Relaxed structures: amorphous SiO2/HfO2 with an oxide layer of 75% La and 25% Sc

Each slab has the added oxide between SiO2 below and HfO2 above. Learned potentials melted, quenched and relaxed it. DFT then relaxed only its middle, for up to 12 steps.

A slab (Hf24La6O108Sc2Si24), relaxed in r2SCAN:
164
Lattice="10.5 0 0 0 10.5 0 0 0 29" pbc="T T F"
O 4.413 2.258 5.056
O 3.94 5.146 5.106
O 2.058 3.404 5.245
O 4.41 7.723 5.36
O 5.436 10.142 5.447
O 2.868 0.084 5.517
O 1.858 6.798 5.515
Si 3.628 3.621 5.59
O 9.622 7.086 5.564
O 7.02 7.79 5.722
Si 4.308 0.776 5.805
O 0.536 1.276 5.753
Si 3.434 6.524 5.842
O 0.703 9.109 5.934
Si 5.616 8.594 6.011
O 10.113 3.799 6.086
Si 0.883 2.815 6.174
O 7.891 5.193 6.195
Si 0.564 7.515 6.192
Si 8.194 6.815 6.316
Si 1.424 10.497 6.253
O 8.135 2.381 6.907
Si 8.693 3.921 6.859
O 3.928 3.719 7.179
O 4.317 1.161 7.396
O 3.536 6.479 7.452
O 5.439 8.671 7.628
O 1.507 2.741 7.69
O 0.491 7.145 7.788
O 1.609 0.13 7.875
O 6.822 0.281 7.925
O 8.406 7.182 7.896
Si 4.563 2.6 8.133
Si 7.302 1.797 8.191
O 6.127 2.892 8.231
O 8.848 4.271 8.42
Si 1.221 1.483 8.677
Si 9.74 7.282 8.835
Si 6.03 9.64 8.778
O 10.125 1.451 8.878
Si 3.766 6.066 8.97
O 5.279 5.744 9.381
O 3.988 2.721 9.604
O 7.8 1.823 9.723
O 9.855 8.656 9.718
O 4.819 10.221 9.663
O 6.961 8.778 9.757
O 9.84 6.051 9.938
Si 9.008 4.64 9.965
O 2.651 6.072 10.014
O 1.796 1.637 10.173
Si 9.318 1.772 10.24
O 7.565 4.953 10.569
O 9.647 3.322 10.733
Si 6.082 5.502 10.828
Si 3.152 2.201 10.888
O 9.488 0.475 11.19
Si 9.646 9.335 11.215
Si 4.325 9.97 11.221
Si 6.768 8.464 11.347
O 3.212 8.881 11.397
O 6.21 6.956 11.529
O 3.84 0.972 11.685
O 5.366 4.394 11.715
O 2.931 3.474 11.853
O 8.299 8.602 11.864
O 5.741 9.536 11.985
La 1.946 7.096 12.283
O 0.239 8.951 12.304
Si 4.175 4.062 12.81
O 3.843 5.556 13.409
O 4.48 2.942 13.86
O 0.218 6.537 13.861
Sc 9.452 8.187 13.978
O 2.304 8.062 14.243
O 8.175 9.807 14.324
O 7.889 7.16 14.668
O 5.11 7.623 14.736
La 1.924 10.244 14.719
Si 4.559 6.117 14.899
O 7.712 2.643 15.074
La 8.295 5.048 15.214
O 5.75 5.087 15.324
Sc 6.683 8.653 15.295
O 10.414 0.8 15.57
Hf 8.445 0.9 15.551
Hf 1.27 7.03 15.714
O 10.417 8.516 15.663
La 5.351 2.225 15.845
O 3.201 6 15.829
O 3.686 0.512 15.874
O 6.642 0.035 16.171
O 10.405 5.35 16.195
O 2.108 8.998 16.806
La 10.47 10.044 17.701
O 8.411 1.054 17.765
O 5.204 8.896 17.835
O 8.327 8.866 17.846
Hf 3.49 10.152 17.767
O 5.424 3.577 17.87
O 1.389 6.543 17.901
La 3.341 4.956 18.018
O 8.388 6.192 17.975
O 1.887 0.908 18.055
O 5.13 0.995 18.086
Hf 10.276 5.107 18.177
O 5.313 6.215 18.227
O 8.714 3.732 18.289
Hf 6.791 10.124 18.297
O 1.106 3.699 18.55
Hf 6.87 4.896 18.639
O 3.17 8.731 19.378
Hf 8.504 2.151 19.547
Hf 8.525 7.619 19.512
Hf 1.791 2.114 19.619
Hf 5.095 2.291 19.626
Hf 5.01 7.649 19.553
O 10.394 8.622 19.581
O 3.433 3.373 19.686
Hf 1.596 7.529 19.68
O 6.784 8.702 19.851
O 6.94 0.872 20.001
O 10.332 1.286 19.96
O 6.845 3.417 20.007
O 10.31 6.088 20.021
O 3.46 0.893 20.115
O 3.305 6.27 20.062
O 6.96 6.187 20.153
O 1.616 2.104 21.726
O 5.118 2.102 21.724
O 8.618 2.102 21.724
O 1.617 7.355 21.734
O 5.116 7.353 21.729
O 8.622 7.352 21.732
O 1.619 4.829 21.926
O 5.118 4.828 21.925
O 8.621 4.827 21.924
O 1.619 10.077 21.923
O 5.12 10.076 21.921
O 8.623 10.075 21.924
Hf 3.369 0.691 22.209
Hf 6.872 0.69 22.208
Hf 10.37 0.691 22.211
Hf 3.369 5.943 22.217
Hf 6.87 5.94 22.215
Hf 10.369 5.943 22.218
Hf 1.618 3.355 23.312
Hf 5.119 3.353 23.31
Hf 8.619 3.353 23.31
Hf 1.619 8.607 23.316
Hf 5.12 8.606 23.313
Hf 8.621 8.605 23.315
O 3.371 2.06 23.68
O 6.869 2.061 23.678
O 10.366 2.059 23.683
O 3.368 4.501 23.74
O 6.869 4.501 23.738
O 10.369 4.5 23.74
O 3.375 7.312 23.689
O 6.867 7.312 23.683
O 10.367 7.31 23.692
O 3.369 9.754 23.736
O 6.871 9.753 23.735
O 10.372 9.752 23.739

A slab (Hf24La6O108Sc2Si24), relaxed in r2SCAN:
164
Lattice="10.5 0 0 0 10.5 0 0 0 29" pbc="T T F"
O 0.461 9.756 5.041
O 0.655 1.933 5.147
O 9.621 7.134 5.237
O 3.019 0.403 5.474
O 9.746 4.379 5.541
Si 1.363 0.512 5.651
Si 9.87 8.713 5.735
O 8.379 9.39 5.725
Si 10.28 2.947 6.131
Si 9.252 5.818 6.184
O 5.738 10.232 6.154
Si 4.124 10.233 6.532
O 7.651 5.815 6.59
O 3.642 8.702 6.592
O 8.962 2.128 6.67
O 4.944 6.432 6.668
Si 7.14 9.61 6.782
O 2.16 6.698 7.131
O 0.056 8.493 7.188
O 1.25 0.537 7.267
Si 3.674 7.267 7.303
O 0.745 3.134 7.447
Si 6.43 6.566 7.382
O 6.796 8.162 7.445
O 10.139 5.967 7.541
Si 0.728 7.141 7.783
O 7.773 0.113 7.895
O 4.055 0.388 8.025
Si 8.644 1.46 8.121
Si 0.999 1.764 8.304
O 10.066 1.313 8.919
O 6.143 5.999 8.904
O 3.961 7.389 8.898
O 7.746 2.347 9.175
O 2.237 1.843 9.318
Si 3.193 0.42 9.4
O 0.994 7.398 9.373
O 2.072 9.748 9.486
Si 5.175 6.87 9.85
Si 1.447 8.57 10.4
O 6.149 8.019 10.484
O 3.902 0.739 10.763
Si 7.723 2.548 10.798
O 4.652 5.891 11.01
O 8.469 6.61 11.066
O 7.835 4.117 11.188
O 0.161 8.946 11.32
O 8.995 1.784 11.428
O 10.398 4.745 11.445
O 2.681 8.243 11.444
O 6.325 2.031 11.459
Sc 2.735 2.274 11.475
O 2.476 4.221 11.518
Si 7.285 7.601 11.583
Si 8.877 5.197 11.799
O 1.087 1.536 12.204
O 8.046 8.906 12.164
Si 1.262 4.846 12.326
Si 5.109 5.851 12.564
Si 9.652 9.017 12.601
Si 10.03 1.535 12.659
O 1.371 6.479 12.687
O 6.445 6.768 12.7
Si 5.612 1.616 12.865
Si 2.577 7.54 12.892
O 4.037 2.135 13.101
O 5.467 0.029 13.192
O 9.656 0.025 13.195
O 5.268 4.491 13.341
O 8.785 5.326 13.399
O 3.901 6.672 13.358
O 9.892 8.074 13.848
O 9.674 2.454 13.909
O 1.249 4.311 13.856
O 6.537 2.103 14.137
O 2.473 8.511 14.177
La 3.341 0.25 14.483
La 7.317 10.297 14.743
La 7.283 4.226 14.822
La 3.323 3.89 15.003
La 0.059 6.197 14.968
O 6.463 7.892 15.188
O 1.989 1.852 15.401
Sc 10.438 2.292 15.747
La 4.185 7.412 15.842
O 9.341 4.056 16.011
O 5.233 5.226 16.019
O 5.18 10.306 15.988
O 9.051 0.81 16.085
O 2.235 5.699 16.054
O 8.484 6.408 16.289
Si 7.383 7.562 16.444
O 7.87 8.999 17.038
O 6.484 6.966 17.692
O 3.454 9.123 17.695
O 0.456 3.875 17.797
O 3.653 3.927 17.758
O 7.179 4.115 17.766
Hf 9.15 4.94 17.849
O 0.218 6.412 17.834
O 0.245 9.232 17.815
Hf 9.056 0.033 17.95
O 7.064 1.053 17.942
O 3.564 1.187 17.921
O 0.333 1.266 17.863
Hf 5.236 0.054 17.982
O 3.743 6.505 18.002
Hf 5.386 5.111 18.091
Hf 1.995 5.218 18.135
Hf 1.888 10.384 18.312
Hf 7.189 2.547 19.344
Hf 0.096 7.81 19.324
O 5.499 9.001 19.294
Hf 0.272 2.594 19.421
Hf 3.684 2.599 19.41
O 8.993 3.649 19.447
Hf 3.674 7.873 19.437
Hf 7.187 7.806 19.479
O 8.83 8.973 19.494
O 5.445 3.671 19.575
O 1.999 3.743 19.716
O 8.8 6.415 19.654
O 1.898 8.97 19.736
O 5.351 1.192 19.839
O 8.966 1.175 19.762
O 1.918 6.47 19.809
O 1.913 1.171 19.892
O 5.457 6.428 19.891
O 0.162 2.316 21.506
O 3.659 2.318 21.503
O 7.161 2.319 21.503
O 0.165 7.569 21.499
O 3.663 7.568 21.501
O 7.165 7.569 21.5
O 0.159 5.041 21.7
O 3.663 5.041 21.698
O 7.16 5.041 21.698
O 0.162 10.29 21.699
O 3.662 10.291 21.696
O 7.164 10.293 21.697
Hf 1.911 0.905 21.987
Hf 5.413 0.905 21.985
Hf 8.914 0.906 21.988
Hf 1.911 6.155 21.983
Hf 5.412 6.156 21.984
Hf 8.909 6.155 21.985
Hf 0.161 3.569 23.089
Hf 3.661 3.568 23.088
Hf 7.159 3.569 23.087
Hf 0.162 8.816 23.087
Hf 3.662 8.819 23.085
Hf 7.163 8.819 23.085
O 1.912 2.273 23.46
O 5.411 2.272 23.458
O 8.913 2.274 23.46
O 1.911 4.714 23.511
O 5.411 4.715 23.512
O 8.908 4.715 23.514
O 1.911 7.523 23.454
O 5.414 7.525 23.455
O 8.912 7.524 23.456
O 1.912 9.964 23.513
O 5.411 9.965 23.51
O 8.911 9.966 23.515

A slab (Hf24La6O108Sc2Si24), relaxed in r2SCAN:
164
Lattice="10.5 0 0 0 10.5 0 0 0 30" pbc="T T F"
O 3.448 8.718 5.491
O 0.634 7.739 5.645
O 6.03 9.548 5.62
O 8.596 8.468 5.979
O 4.009 0.845 6.087
Si 2.166 7.961 6.216
Si 4.506 9.771 6.202
O 7.993 0.663 6.252
O 9.42 3.087 6.37
O 2.666 6.396 6.443
Si 7.485 9.611 6.393
O 9.349 5.873 6.462
Si 9.773 7.464 6.535
O 10.472 0.589 6.636
O 3.148 3.468 6.554
Si 9.185 1.55 6.93
Si 3.411 1.947 7.149
Si 9.834 4.478 7.176
Si 2.521 4.906 7.151
O 0.948 4.583 7.325
O 1.863 9.152 7.331
Si 1.078 0.036 7.692
O 2.069 1.305 7.808
O 4.611 9.432 7.8
O 7.209 9.273 7.956
O 10.144 7.732 8.112
O 4.399 2.02 8.447
O 8.902 1.745 8.53
O 3.348 5.159 8.508
O 9.188 4.302 8.664
Si 5.838 8.989 8.754
O 0.243 10.16 9.032
O 5.655 7.423 9.143
Si 10.421 8.603 9.478
Si 9.2 2.969 9.597
Si 4.822 1.165 9.822
O 5.675 10.227 9.826
Si 3.347 4.97 10.081
O 0.181 2.895 10.289
O 9.113 8.245 10.397
O 1.275 8.34 10.354
O 2.218 6.026 10.495
O 5.731 2.237 10.578
O 2.77 3.565 10.613
O 3.501 0.814 10.715
O 4.796 5.421 10.67
Si 5.282 6.972 10.67
O 8.153 3.056 10.801
Si 2.333 7.466 11.193
O 3.954 7.839 11.181
Si 1.337 3.274 11.343
O 6.682 7.211 11.451
Si 6.859 2.572 11.684
Si 8.19 7.837 11.687
O 1.643 1.945 12.242
Si 3.02 0.964 12.255
O 0.932 4.512 12.315
O 7.297 1.196 12.445
O 7.944 9.212 12.444
O 8.997 6.786 12.615
O 1.788 7.158 12.681
O 6.33 3.621 12.759
O 2.43 10.135 12.958
O 4.116 1.538 13.288
Si 1.491 5.664 13.32
Si 7.477 10.412 13.402
La 0.395 0.629 14.085
O 2.756 5.273 14.208
Si 9.179 6.373 14.186
O 0.293 6.081 14.4
O 6.214 10.075 14.353
O 8.675 0.177 14.463
O 8.448 4.936 14.476
La 5.173 3.187 14.614
O 10.267 2.842 14.772
La 3.935 10.046 14.947
O 8.525 7.412 15.201
Si 8.939 3.605 15.33
O 2.034 1.247 15.547
O 7.566 2.745 15.463
O 1.783 8.964 15.762
La 2.268 6.652 16.126
O 5.148 4.858 16.294
La 6.638 6.616 16.331
La 7.372 0.601 16.463
O 4.951 1.079 16.513
O 4.636 7.942 16.519
Sc 1.119 2.795 16.628
O 9.558 4.207 16.743
O 10.241 0.955 16.897
O 2.499 4.274 16.97
Sc 1.519 10.406 17.063
O 2.4 1.796 18.108
Hf 4.179 4.621 18.108
O 7.902 2.115 18.295
O 3.129 6.486 18.315
O 8.345 6.475 18.339
O 3.137 9.736 18.292
O 0.455 6.431 18.409
O 8.444 9.731 18.407
O 5.643 6.275 18.497
O 5.741 9.806 18.464
Hf 4.379 0.986 18.561
O 5.169 2.889 18.627
O 0.187 2.892 18.678
Hf 9.709 4.75 18.683
Hf 4.448 8.092 18.675
O 0.473 9.684 18.691
Hf 9.6 1.044 18.899
Hf 9.607 8.059 18.98
O 2.893 4.391 19.807
O 8.164 4.422 19.884
Hf 1.818 2.65 19.981
Hf 6.843 2.743 19.964
Hf 6.978 6.205 20.041
Hf 1.843 6.252 19.997
Hf 1.939 9.775 20.131
Hf 7.068 9.805 20.062
O 3.002 8.042 20.23
O 3.063 0.991 20.319
O 5.678 0.998 20.375
O 8.233 0.953 20.443
O 0.411 4.705 20.442
O 5.692 8.02 20.408
O 8.223 8.024 20.374
O 0.477 1.021 20.484
O 5.761 4.562 20.527
O 0.449 7.946 20.518
O 1.588 2.778 22.144
O 6.838 2.768 22.145
O 1.591 6.267 22.139
O 6.84 6.27 22.142
O 1.59 9.77 22.143
O 6.841 9.764 22.144
O 4.313 2.768 22.338
O 9.561 2.773 22.335
O 4.315 6.268 22.335
O 9.564 6.27 22.332
O 4.315 9.767 22.335
O 9.566 9.773 22.337
Hf 0.179 1.024 22.628
Hf 5.429 1.017 22.628
Hf 0.181 4.522 22.625
Hf 5.43 4.519 22.628
Hf 0.182 8.019 22.623
Hf 5.433 8.017 22.628
Hf 2.845 2.769 23.726
Hf 8.095 2.77 23.728
Hf 2.846 6.267 23.724
Hf 8.098 6.268 23.725
Hf 2.846 9.766 23.726
Hf 8.096 9.768 23.727
O 1.552 1.025 24.097
O 6.802 1.019 24.098
O 1.553 4.525 24.101
O 6.804 4.522 24.098
O 1.554 8.019 24.095
O 6.805 8.02 24.102
O 9.246 8.018 24.148
O 3.992 1.016 24.151
O 9.243 1.021 24.153
O 3.995 4.518 24.151
O 9.245 4.52 24.151
O 3.995 8.017 24.152

A slab (Hf24La6O108Sc2Si24), relaxed in r2SCAN:
164
Lattice="10.5 0 0 0 10.5 0 0 0 29" pbc="T T F"
O 0.962 0.732 5.234
O 6.463 9.793 5.181
O 8.982 10.395 5.242
O 8.366 7.775 5.419
O 3.79 0.089 5.462
O 9.45 2.54 5.482
O 7.145 3.904 5.561
Si 9.97 1.032 5.842
O 9.337 5.275 5.792
Si 7.912 9.303 5.76
O 4.889 5.607 5.865
O 4.597 8.189 5.909
Si 5.062 9.721 6.019
Si 2.286 0.317 6.098
O 4.737 3.018 6.105
Si 8.681 3.822 6.129
Si 5.747 4.28 6.296
Si 9.066 6.73 6.473
Si 4.341 6.861 6.77
O 0.046 7.358 6.803
O 1.889 9.407 6.81
O 2.49 1.681 6.972
O 2.732 6.909 7.115
Si 3.699 2.698 7.294
Si 1.471 7.931 7.367
O 7.829 9.237 7.393
O 9.979 0.842 7.458
O 5.452 10.163 7.558
O 8.748 3.639 7.749
O 8.011 6.479 7.733
O 3.157 4.156 7.835
O 6.177 4.528 7.847
O 5.326 6.929 8.079
Si 6.807 9.943 8.448
O 4.516 2.015 8.513
O 0.675 4.201 8.473
Si 6.609 5.971 8.454
O 7.572 0.903 8.713
Si 9.22 0.898 8.872
O 1.016 8.054 8.931
Si 9.735 3.734 9.032
Si 2.172 4.371 9.136
O 9.681 10.055 9.599
O 9.682 2.237 9.672
O 2.523 5.836 9.739
O 6.664 9.252 9.881
O 1.795 10.175 9.947
O 6.807 5.698 10.013
Si 0.487 9.162 10.008
O 9.269 4.807 10.137
La 5.536 2.696 10.246
O 2.449 3.172 10.269
O 4.573 10.303 10.857
Si 7.957 5.115 11.05
Si 2.977 9.998 11.039
Si 2.921 6.674 11.113
O 2.93 8.358 11.314
Si 6.156 10.007 11.273
O 6.793 1.005 11.419
O 0.001 8.558 11.412
O 7.369 3.685 11.556
O 4.378 6.23 11.57
Si 2.41 2.467 11.788
O 2.582 0.831 11.947
O 1.701 6.156 12.081
O 8.192 6.205 12.184
O 3.896 3.02 12.344
O 6.507 9.023 12.5
O 1.147 2.926 12.617
Sc 7.382 2.361 13.147
La 9.037 8.106 13.054
La 5.361 6.981 13.479
O 5.414 1.344 13.633
Si 1.723 6.284 13.675
Si 4.601 2.752 13.844
O 5.845 3.793 14.028
O 1.048 7.719 14.095
O 8.024 0.554 14.18
Sc 0.271 3.175 14.349
O 8.781 3.292 14.255
O 3.223 6.257 14.275
O 0.894 5.139 14.474
O 7.425 6.949 14.773
O 3.4 2.61 14.923
O 0.317 1.229 15.027
Hf 6.207 0.127 15.078
O 5.313 8.851 15.2
O 2.254 9.784 15.396
Si 1.265 8.511 15.555
O 10.196 9.008 15.657
Hf 9.261 0.216 15.791
La 7.693 4.756 15.818
Hf 2.229 1.177 16.027
O 6.157 1.713 16.246
La 2.64 5.065 16.265
O 7.569 9.642 16.302
O 1.241 3.069 16.449
O 5.309 6.187 16.431
Hf 6.617 7.852 16.477
O 1.701 7.501 16.745
O 8.18 6.772 17.395
O 3.693 1.143 17.486
O 9.054 1.073 17.595
O 9.225 3.924 17.621
O 1.189 0.639 17.744
O 6.586 4.135 17.8
O 4.094 4.007 17.89
Hf 5.495 2.166 18.084
Hf 0.028 2.462 18.068
Hf 5.389 5.734 18.422
O 1.646 5.229 18.466
O 6.085 7.743 18.484
O 6.229 0.298 18.601
Hf 2.681 0.726 19.205
La 1.686 7.453 19.222
Hf 7.957 0.642 19.341
Hf 8.073 4.108 19.322
Hf 7.978 7.364 19.328
O 1.499 2.498 19.456
Hf 2.827 4.017 19.459
O 2.967 9.315 19.524
O 6.896 2.449 19.565
O 8.88 9.246 19.722
O 4.056 2.228 19.838
O 9.362 2.368 19.839
O 6.807 5.69 19.811
O 3.884 5.839 19.825
O 9.345 5.895 19.858
O 2.758 0.571 21.503
O 8.011 0.577 21.489
O 2.759 4.061 21.51
O 8.011 4.073 21.489
O 2.761 7.559 21.503
O 8.013 7.571 21.487
O 0.036 0.573 21.699
O 5.282 0.573 21.687
O 0.037 4.071 21.702
O 5.284 4.071 21.693
O 0.039 7.574 21.694
O 5.285 7.569 21.683
Hf 4.164 2.321 21.989
Hf 9.421 2.323 21.981
Hf 4.166 5.819 21.988
Hf 9.422 5.823 21.977
Hf 4.168 9.319 21.98
Hf 9.423 9.323 21.978
Hf 1.504 0.569 23.09
Hf 6.752 0.574 23.072
Hf 1.502 4.068 23.094
Hf 6.755 4.074 23.074
Hf 1.504 7.569 23.088
Hf 6.755 7.573 23.069
O 8.042 2.327 23.446
O 8.043 5.827 23.441
O 8.043 9.324 23.439
O 0.352 2.321 23.518
O 2.795 2.314 23.467
O 5.603 2.323 23.509
O 0.351 5.823 23.514
O 2.794 5.818 23.462
O 5.604 5.826 23.509
O 0.352 9.321 23.516
O 2.795 9.315 23.451
O 5.604 9.323 23.502

A slab (Hf24La6O108Sc2Si24), relaxed in r2SCAN:
164
Lattice="10.5 0 0 0 10.5 0 0 0 29" pbc="T T F"
O 3.967 4.629 5.001
O 3.258 1.998 5.236
O 1.226 3.705 5.292
O 4.621 7.228 5.334
Si 2.859 3.557 5.596
O 6.643 5.344 5.664
Si 5.016 5.669 5.748
O 9.304 4.615 6.044
O 6.356 9.007 5.998
O 9.648 1.973 6.064
O 8.404 7.239 6.102
O 3.869 9.921 6.053
O 8.76 9.915 6.225
Si 10.417 3.417 6.274
Si 4.815 8.59 6.268
Si 8.084 5.656 6.428
Si 3.644 0.997 6.483
Si 7.81 8.662 6.63
Si 8.967 0.831 7.013
O 5.014 1.647 7.071
O 2.965 3.715 7.207
O 4.716 5.544 7.325
O 2.458 1.23 7.625
O 7.546 1.38 7.571
O 0.539 3.223 7.793
O 4.599 8.04 7.797
O 2.336 6.853 7.981
O 8.011 5.58 8.057
Si 6.07 1.26 8.218
Si 2.073 2.758 8.159
Si 3.93 6.607 8.223
O 9.85 0.458 8.307
O 7.625 8.585 8.263
O 5.637 10.237 8.587
O 10.43 6.488 8.781
O 0.984 8.976 8.873
Si 1.25 7.357 9.15
Si 9.05 5.85 9.274
O 5.912 2.306 9.417
Si 6.737 9.299 9.39
Si 0.256 10.257 9.448
O 2.288 2.937 9.73
O 4.147 6.076 9.714
O 9.388 4.417 9.903
O 1.414 0.692 10.072
O 7.466 10.444 10.325
O 8.399 6.771 10.45
O 6.231 8.197 10.462
O 1.552 7.125 10.691
O 9.903 9.89 10.775
Si 1.496 2.112 10.932
Si 6.141 2.853 10.942
La 3.987 0.308 11.13
O 5.457 4.325 11.074
Si 4.109 5.299 11.152
O 10.486 2.578 11.267
O 7.726 3.056 11.349
Si 9.261 3.677 11.326
Si 7.361 7.471 11.456
Si 8.539 10.179 11.54
O 2.737 4.61 11.6
O 5.51 1.737 11.882
O 2.471 1.707 12.123
O 4.341 6.523 12.184
O 8.064 8.781 12.228
O 9.45 4.631 12.586
La 1.177 5.836 12.626
O 4.032 9.146 12.555
O 8.624 0.734 12.739
O 6.915 6.681 12.737
Si 3.838 7.637 13.205
O 4.713 4.183 13.748
La 6.847 4.478 13.744
O 2.287 7.573 13.653
Si 8.71 1.178 14.315
O 4.711 7.71 14.577
La 6.803 8.487 14.567
O 5.34 0.147 14.746
O 10.186 1.597 14.734
O 7.559 2.277 14.672
Sc 3.452 3.292 14.794
La 3.151 9.875 14.963
O 1.819 4.495 15.11
O 2.45 1.567 15.306
O 8.175 10.486 15.294
O 7.604 5.541 15.61
Hf 6.353 1.191 15.982
O 8.642 7.871 16.018
O 5.034 2.834 16.14
Hf 0.752 1.367 16.375
O 1.304 9.9 16.472
Si 8.34 6.421 16.713
Hf 1.31 4.958 16.919
O 1.6 6.859 16.988
O 6.531 9.618 16.951
O 3.793 9.362 17.187
Sc 8.659 9.499 17.247
O 9.71 5.808 17.394
O 0.381 3.105 17.524
O 9.787 0.637 17.633
O 3.156 4.608 17.846
O 7.21 6.798 17.906
Hf 1.964 8.562 17.889
O 6.52 1.958 17.96
O 3.306 1.897 18.082
Hf 4.75 3.216 18.129
Hf 5.318 8.684 18.344
O 10.288 8.405 18.412
O 3.682 7.364 18.508
O 7.871 9.944 19.171
O 1.095 4.954 19.335
Hf 10.308 3.355 19.449
O 5.213 4.898 19.386
Hf 10.213 6.593 19.432
O 1.989 9.954 19.425
Hf 3.189 5.846 19.547
O 5.07 10.259 19.519
Hf 3.293 0.881 19.719
Hf 6.844 1.014 19.679
O 8.853 4.839 19.68
Hf 6.959 5.995 19.755
La 10.182 10.334 19.811
O 8.7 2.063 20.129
O 5.036 2.24 20.139
O 1.603 7.291 20.1
O 5.589 7.495 20.105
O 1.422 2.164 20.176
O 8.563 7.383 20.259
O 3.373 0.945 21.818
O 6.869 0.947 21.816
O 10.368 0.945 21.813
O 3.372 6.195 21.816
O 6.865 6.196 21.818
O 10.37 6.194 21.814
O 3.373 3.472 22.009
O 6.867 3.473 22.01
O 10.372 3.47 22.009
O 3.373 8.722 22.009
O 6.868 8.724 22.008
O 10.37 8.722 22.009
Hf 1.622 2.356 22.296
Hf 5.12 2.355 22.3
Hf 8.619 2.357 22.298
Hf 1.621 7.608 22.295
Hf 5.121 7.605 22.299
Hf 8.62 7.608 22.298
Hf 3.372 4.942 23.4
Hf 6.869 4.941 23.402
Hf 10.372 4.942 23.397
Hf 3.373 10.191 23.401
Hf 6.871 10.193 23.4
Hf 10.371 10.195 23.398
O 1.617 0.988 23.77
O 5.124 0.986 23.776
O 8.623 0.986 23.773
O 1.624 3.794 23.824
O 5.119 3.792 23.831
O 8.62 3.792 23.824
O 1.618 6.236 23.767
O 5.12 6.235 23.774
O 8.622 6.233 23.768
O 1.623 9.046 23.822
O 5.121 9.043 23.827
O 8.62 9.044 23.824

A slab (Hf24La6O108Sc2Si24), relaxed in r2SCAN:
164
Lattice="10.5 0 0 0 10.5 0 0 0 30" pbc="T T F"
O 2.502 4.258 5.435
O 5.231 5.897 5.657
O 10.445 3.09 5.854
Si 3.899 4.96 6.085
O 7.493 2.953 6.279
O 7.966 6.501 6.314
Si 1.437 3.488 6.448
O 4.702 3.563 6.412
Si 9.06 3.06 6.794
Si 6.396 6.218 6.801
O 0.376 6.528 6.827
O 2.119 2.193 7.112
O 3.147 6.063 7.057
Si 6.14 3.351 7.162
Si 9.309 6.097 7.197
O 9.16 4.525 7.439
O 6.425 4.864 7.739
Si 1.668 5.991 7.748
O 5.918 7.503 7.657
O 9.197 1.808 7.827
O 1.319 4.409 7.808
O 5.834 2.175 8.231
O 5.696 10.062 8.396
O 3.481 0.656 8.477
O 9.209 6.753 8.645
Si 2.323 1.757 8.665
Si 6.169 8.598 8.817
Si 5.029 0.92 8.896
O 7.749 8.847 9.008
O 0.892 1.212 9.187
O 1.892 6.64 9.227
Si 9.854 1.72 9.31
Si 8.896 7.922 9.661
O 2.903 2.704 9.844
O 10.355 8.512 9.983
O 10.082 3.171 10.088
O 5.694 7.916 10.21
O 8.878 0.856 10.288
Si 1.277 7.714 10.38
O 5.075 1.282 10.472
O 2.255 9.017 10.645
O 8.198 7.243 11.003
Si 3.778 2.072 11.076
O 6.085 5.466 11.134
Si 6.6 7.013 11.223
Si 10.404 3.267 11.672
O 4.256 3.437 11.822
O 0.946 6.999 11.767
O 3.016 0.851 11.871
Si 8.759 0.881 11.95
Si 2.639 9.743 12.063
O 1.426 3.557 12.222
O 9.485 4.437 12.334
Si 5.112 4.745 12.254
O 7.429 1.779 12.436
O 10.035 1.837 12.354
O 3.932 8.848 12.544
O 8.841 9.94 12.615
O 6.294 7.605 12.716
O 4.255 6.062 12.793
Si 4.718 7.6 13.135
La 10.027 7.99 13.241
O 1.496 9.645 13.216
O 6.128 4.105 13.339
Si 6.947 2.735 13.67
Si 1.746 3.55 13.822
Si 9.324 4.506 13.957
O 3.055 4.311 14.343
O 8.793 5.968 14.331
O 8.31 3.298 14.396
O 1.989 2.088 14.488
O 0.31 4.04 14.577
O 6.197 1.908 14.836
O 4.69 7.735 14.762
Sc 1.514 0.132 15.062
O 1.185 6.81 15.249
O 3.726 10.299 15.328
O 10.228 1.021 15.522
O 9.174 8.338 15.79
Si 4.605 9.056 15.829
La 3.957 2.399 15.901
La 3.19 5.978 16.03
La 7.482 6.986 16.142
La 8.128 1.172 16.166
O 6.161 9.409 16.197
Sc 0.555 2.707 16.463
O 1.345 9.198 16.513
O 5.171 4.409 16.659
Hf 0.208 7.446 16.777
O 1.984 1.269 16.938
O 9.175 3.139 16.928
O 2.169 4.035 16.927
O 4.07 8.214 17.147
O 9.204 5.962 17.264
Hf 1.75 10.256 18.19
O 1.322 6.309 18.283
O 7.554 0.42 18.488
O 10.385 0.715 18.471
O 7.161 2.997 18.481
Hf 8.866 4.324 18.519
O 3.688 0.162 18.63
O 3.828 2.913 18.641
Hf 5.493 4.184 18.591
O 7.721 8.222 18.607
La 5.629 9.493 18.624
O 0.209 8.598 18.695
O 0.34 3.496 18.793
O 4.004 5.607 18.9
O 6.984 5.556 18.892
Hf 2.185 4.383 18.951
Hf 9.084 9.78 19.198
O 9.341 5.872 19.998
Hf 0.474 7.061 20.099
O 1.825 0.654 20.166
Hf 3.72 1.566 20.159
Hf 7.247 1.802 20.168
Hf 0.214 1.92 20.172
Hf 7.594 6.978 20.156
Hf 3.6 6.988 20.302
O 5.575 0.642 20.368
O 8.934 3.18 20.514
O 5.556 7.815 20.453
O 2.205 8.36 20.518
O 9.024 0.63 20.649
O 2.114 3.091 20.632
O 5.616 3.242 20.619
O 2.021 5.753 20.616
O 9.135 8.349 20.716
O 0.329 1.954 22.288
O 3.826 1.954 22.288
O 7.328 1.956 22.287
O 0.33 7.204 22.29
O 3.827 7.204 22.291
O 7.331 7.205 22.29
O 0.334 4.481 22.484
O 3.833 4.48 22.484
O 7.333 4.482 22.481
O 0.332 9.73 22.483
O 3.832 9.73 22.484
O 7.332 9.731 22.481
Hf 2.082 3.365 22.774
Hf 5.583 3.367 22.771
Hf 9.083 3.368 22.771
Hf 2.082 8.616 22.775
Hf 5.582 8.618 22.773
Hf 9.082 8.617 22.774
Hf 0.333 0.703 23.872
Hf 3.833 0.703 23.872
Hf 7.333 0.703 23.87
Hf 0.334 5.952 23.874
Hf 3.834 5.95 23.874
Hf 7.334 5.952 23.873
O 2.079 1.996 24.247
O 5.58 1.997 24.243
O 9.08 1.997 24.243
O 2.079 7.245 24.249
O 5.58 7.246 24.245
O 9.082 7.247 24.247
O 2.085 4.804 24.299
O 5.585 4.805 24.297
O 9.084 4.805 24.297
O 2.083 10.054 24.298
O 5.584 10.055 24.297
O 9.082 10.055 24.297
